Relaxed structures: Ti5Ge3 on InAs(110)

The contact is strained to fit the semiconductor's face, in one or more orientations, and the learned potential PET-MAD chose the terminations. DFT then relaxed each cell, with the semiconductor's middle held.

A periodic cell with two interfaces (As38Ge24In35Ti51), relaxed in r2SCAN:
148
Lattice="4.319 6.1079 0 -8.6379 6.1079 0 2.0795 -4.132 40.5454" pbc="T T T"
In 0 0 1.08
As -2.159 1.527 1.08
In -4.319 6.108 1.08
In 0 6.108 1.08
As -6.478 7.635 1.08
As -2.16 7.635 1.08
In -2.16 3.054 3.239
In 2.16 3.054 3.239
As -4.319 4.581 3.239
As 0 4.581 3.239
In -2.16 9.162 3.239
As -4.319 10.689 3.239
In 0 0 5.399
As -2.159 1.527 5.399
In -4.319 6.108 5.399
In 0 6.108 5.399
As -6.478 7.635 5.399
As -2.16 7.635 5.399
In 2.083 3.098 7.519
As -4.266 4.501 7.529
In -2.194 9.199 7.523
As -4.377 10.66 7.469
In -2.112 2.975 7.649
As -0.046 4.645 7.609
In -0.151 0.082 9.48
As -6.472 7.461 9.468
In -4.255 6.079 9.616
As -2.212 7.818 9.735
In 0.01 6.202 9.782
As -2.197 1.665 9.999
As 3.73 4.629 11.644
In -2.401 9.642 11.696
In 2.667 2.15 11.905
In -1.215 5.424 12.138
As 0.077 2.985 12.172
As -4.666 5.3 12.248
Ti -1.305 0.935 12.55
In 1.447 4.982 13.765
As -3.225 2.526 14.002
As -2.805 7.909 13.998
As 0.887 -0.285 14.19
Ti -3.094 5.263 14.32
Ti -5.237 6.814 14.289
Ti 1.136 2.168 14.402
Ti -1.018 3.65 14.404
Ti 3.986 3.626 14.435
Ti -5.712 3.936 14.555
Ti -0.511 6.876 14.82
Ti -1.486 0.667 15.321
Ge 2.864 2.265 16.456
Ti 1.273 4.604 16.535
Ge -1.512 5.247 16.515
Ge -4.626 5.408 16.481
Ge -0.278 2.449 16.621
Ti -3.102 3.036 16.566
Ti -3.033 7.677 16.562
Ti 1.3 0.013 16.658
Ti 3.993 3.873 18.141
Ti -0.336 6.887 18.147
Ti -5.74 3.862 18.203
Ti -1.387 0.823 18.261
Ti 1.322 2.341 18.717
Ti -0.877 3.881 18.735
Ti -3.057 5.381 18.695
Ti -5.183 6.916 18.675
Ge -3.274 2.744 19.099
Ge 1.533 4.966 19.08
Ge -2.794 8.01 19.094
Ge 1.054 -0.289 19.15
Ge 3.23 2.762 20.52
Ge -4.961 4.973 20.531
Ge -1.128 5.826 20.536
Ge -0.616 1.922 20.552
Ti -0.881 -0.72 20.919
Ti -3.034 0.801 20.91
Ti -5.189 2.339 20.912
Ti -7.344 3.861 20.921
Ti -2.5 3.849 21.434
Ti 0.76 3.887 21.433
Ti -3.563 6.927 21.437
Ti 1.827 0.816 21.451
Ge 0.689 -0.809 23.086
Ti -0.887 1.565 23.075
Ge -3.64 2.241 23.084
Ti 3.46 3.117 23.082
Ti -5.183 4.624 23.08
Ge 1.884 5.485 23.087
Ti -0.877 6.161 23.095
Ge -2.418 8.538 23.08
Ti 1.826 0.822 24.703
Ti -2.506 3.858 24.706
Ti 0.751 3.867 24.71
Ti -3.562 6.931 24.689
Ti 1.294 -2.265 25.275
Ti -0.884 -0.724 25.257
Ti -3.046 0.799 25.28
Ti -5.187 2.336 25.265
Ge -0.644 1.917 25.571
Ge 3.203 2.773 25.617
Ge -4.939 4.993 25.616
Ge -1.124 5.804 25.656
Ge 1.066 -0.29 27.039
Ge -3.267 2.773 27.098
Ge 1.488 4.909 27.114
Ge -2.78 7.979 27.097
Ti 1.231 2.324 27.418
Ti 3.426 0.868 27.459
Ti -0.89 3.81 27.454
Ti -3.031 5.39 27.522
Ti -1.375 0.742 27.808
Ti -5.728 3.935 27.874
Ti 4.014 3.84 27.979
Ti -0.287 6.859 27.981
As -0.417 2.18 29.521
As 2.803 2.365 29.541
As -1.409 5.24 29.533
As -4.673 5.567 29.511
Ti 1.42 0.224 29.612
Ti 0.975 4.18 29.803
As 1.326 -2.35 29.948
In -4.802 2.672 30.296
In -2.612 0.754 30.493
In -0.356 -0.895 31.53
In -3.004 5.757 31.63
In 1.632 1.584 32.683
As 0.009 3.743 32.718
As -4.326 3.529 32.906
In -2.075 2.057 33.002
In -2.402 8.202 33.042
As 3.886 3.248 33.243
In -0.08 -1.078 35.147
As -2.24 0.449 35.147
As 2.079 0.449 35.147
In -4.399 5.03 35.147
In -0.08 5.03 35.147
As -2.24 6.557 35.147
In -2.24 1.976 37.306
In 2.079 1.976 37.306
As -4.399 3.503 37.306
As -0.08 3.503 37.306
As 4.239 3.503 37.306
In -2.239 8.084 37.306
In -0.08 -1.078 39.466
As -2.24 0.449 39.466
As 2.079 0.449 39.466
In -4.399 5.03 39.466
In -0.08 5.03 39.466
As -2.24 6.557 39.466
